Relaxed surfaces of TiLi5P3 (Imm2)

Miller indices refer to the conventional cell with roughly a = 4.1 Å, b = 12.7 Å, c = 5.9 Å. A slab's termination, or an adsorbate's site, needn't be the most stable one. Unless it was free, the lattice is the bulk crystal's, which may come from another functional.

A (010) slab (10 Li, 6 P and 2 Ti atoms), relaxed in r2SCAN:
18
Lattice="4.1191 0 0 0 5.9326 0 0 0 25.2925" pbc="T T F"
Li 0 2.891 7.376
P 2.06 1.571 7.671
Li 0 0.231 7.778
P 0 4.281 9.512
Ti 2.06 2.91 9.553
Li 2.06 5.91 9.62
P 2.06 1.617 11.503
Li 0 0.102 11.597
Li 0 3.044 11.763
Li 2.06 0.077 13.53
Li 2.06 3.068 13.695
P 0 4.583 13.79
Li 0 2.944 15.673
Ti 0 5.876 15.74
P 2.06 1.315 15.78
Li 2.06 3.198 17.514
P 0 4.537 17.621
Li 2.06 5.857 17.917

A (010) slab with CO added as an adsorbate (1 C, 20 Li, 1 O, 12 P and 4 Ti atoms), relaxed in r2SCAN with the first 18 atoms held:
38
Lattice="4.1191 5.9326 0 -4.1191 5.9326 0 0 0 25.2925" pbc="T T F"
Li 0 2.891 6.126
Li 0 8.823 6.126
P -2.06 7.504 6.421
P 2.06 7.504 6.421
Li 0 0.231 6.528
Li 0 6.164 6.528
P 0 4.281 8.262
Ti -2.06 8.842 8.303
Ti 2.06 8.842 8.303
P 0 10.214 8.262
Li -2.06 5.91 8.37
Li 2.06 5.91 8.37
Li 0 0.102 10.347
Li 0 6.034 10.347
P -2.06 7.549 10.253
P 2.06 7.549 10.253
Li 0 3.044 10.513
Li 0 8.976 10.513
Li -2.061 6.009 12.277
Li 2.06 6.011 12.282
Li 2.06 3.069 12.445
Li -2.061 3.064 12.452
P -0.001 4.582 12.543
P 0 10.514 12.539
Li 0.01 2.944 14.431
Li -0.014 8.877 14.428
Ti -0.004 5.879 14.488
P 2.06 7.249 14.531
P -2.06 7.25 14.526
Ti 0.001 11.805 14.489
Li -2.059 3.228 16.249
Li 2.054 3.155 16.327
P 0.003 4.551 16.381
P -0.009 10.466 16.37
Li -2.078 5.922 16.703
Li 2.069 5.857 16.655
C -1.241 6.912 18.44
O -0.608 7.191 19.332

A (010) slab with CO added as an adsorbate (1 C, 20 Li, 1 O, 12 P and 4 Ti atoms), relaxed in r2SCAN with the first 18 atoms held:
38
Lattice="4.1191 5.9326 0 -4.1191 5.9326 0 0 0 25.2925" pbc="T T F"
Li 0 2.891 6.126
Li 0 8.823 6.126
P -2.06 7.504 6.421
P 2.06 7.504 6.421
Li 0 0.231 6.528
Li 0 6.164 6.528
P 0 4.281 8.262
Ti -2.06 8.842 8.303
Ti 2.06 8.842 8.303
P 0 10.214 8.262
Li -2.06 5.91 8.37
Li 2.06 5.91 8.37
Li 0 0.102 10.347
Li 0 6.034 10.347
P -2.06 7.549 10.253
P 2.06 7.549 10.253
Li 0 3.044 10.513
Li 0 8.976 10.513
Li -2.099 6.02 12.29
Li 2.091 6.016 12.294
Li -2.097 3.09 12.438
Li 2.085 3.079 12.394
P -0.003 4.599 12.503
P 0.003 10.512 12.594
Li 0.078 2.966 14.328
Ti -0.027 5.889 14.437
Li -0.18 8.897 14.436
P -2.051 7.241 14.501
Ti 4.084 5.907 14.604
P 2.031 7.275 14.553
Li -2.064 3.311 16.142
P 0.009 4.499 16.303
P -0.214 10.217 16.548
Li 1.96 5.836 16.654
C -3.751 5.941 16.661
Li 1.155 2.425 16.783
Li -1.496 6.206 16.981
O -3.232 6.637 17.601
